Relaxed surfaces of HgZnSiSe4 (I-4)

Miller indices refer to the conventional cell with roughly a = 5.8 Å, c = 10.3 Å. A slab's termination, or an adsorbate's site, needn't be the most stable one. Unless it was free, the lattice is the bulk crystal's, which may come from another functional.

A (101) slab (3 Hg, 12 Se, 3 Si and 3 Zn atoms), relaxed in r2SCAN+rVV10 with the first 7 atoms held:
21
Lattice="5.8876 0 0 -2.9438 5.9109 0 0 0 27.8923" pbc="T T F"
Se -1.327 5.008 12.175
Hg 2.944 2.979 12.748
Se 4.451 0.894 13.416
Si 0 5.201 14.025
Se 1.327 3.507 14.79
Zn 0 1.513 15.301
Se -1.507 5.484 15.717
Se 1.887 1.862 6.911
Hg 0.231 0.409 8.166
Se -1.439 3.897 8.241
Si 2.949 2.29 8.831
Se 4.186 0.58 9.788
Zn -0.039 4.414 10.155
Se 1.473 2.559 10.572
Se 4.588 2.04 17.318
Hg 2.913 0.093 17.892
Se 1.458 3.822 18.367
Si -0.009 2.25 19.204
Zn 3.261 4.278 19.822
Se 1.335 0.547 19.969
Se -1.276 2.723 20.971

A (100) slab (4 Hg, 16 Se, 4 Si and 4 Zn atoms), relaxed in r2SCAN+rVV10:
28
Lattice="5.8876 0 0 0 10.2514 0 0 0 25.9861" pbc="T T F"
Se 4.85 6.316 7.003
Se 1.312 8.997 7.192
Si 0.007 7.689 8.433
Hg 3.144 5.772 8.755
Zn 2.632 9.782 8.964
Se 1.639 1.491 9.965
Se 4.454 8.683 9.97
Se 4.391 3.662 10.137
Se 1.231 6.642 10.129
Hg 0.019 0.073 11.513
Si 2.961 2.566 11.512
Zn 5.867 5.019 11.503
Se 1.455 3.641 12.853
Se 4.244 1.433 13.024
Se 4.588 6.559 12.962
Se 1.489 8.767 13.134
Hg 2.925 5.198 14.474
Si 5.87 7.692 14.474
Zn 2.965 10.145 14.483
Se 4.441 8.787 15.849
Se 1.713 1.516 15.857
Se 4.378 3.558 16.017
Se 1.305 6.616 16.022
Zn 0.312 4.656 17.023
Hg 5.688 0.646 17.231
Si 2.937 2.563 17.553
Se 1.632 3.872 18.795
Se 3.982 1.191 18.983

A (121) slab (4 Hg, 16 Se, 4 Si and 4 Zn atoms), relaxed in r2SCAN+rVV10 with the first 10 atoms held:
28
Lattice="6.6034 0 0 1.2707 10.5507 0 0 0 24.1639" pbc="T T F"
Se 6.345 7.443 10.531
Zn 6.603 1.643 10.895
Se 4.227 1.073 11.055
Si 5.926 5.433 11.533
Se 3.818 4.685 11.993
Hg 5.249 9.224 12.17
Se 2.712 8.533 12.552
Se 1.096 1.504 13.081
Zn 2.625 6.255 13.446
Se 6.852 5.685 13.606
Se 5.678 9.728 7.675
Se 3.902 2.799 7.806
Se 2.865 6.664 7.944
Zn 4.757 7.78 8.738
Hg 1.814 8.853 8.659
Se 1.162 0.744 8.897
Si 3.508 0.9 8.886
Hg 2.785 4.421 9.515
Se 6.755 3.964 10.027
Si 1.948 10.044 14.125
Se 6.406 9.328 14.562
Hg 6.706 3.322 14.699
Zn 3.621 0.452 15.405
Se 3.638 6.192 15.683
Se 4.56 2.539 16.051
Se 2.867 10.095 16.147
Si 3.025 4.184 16.212
Se 1.217 3.571 17.186
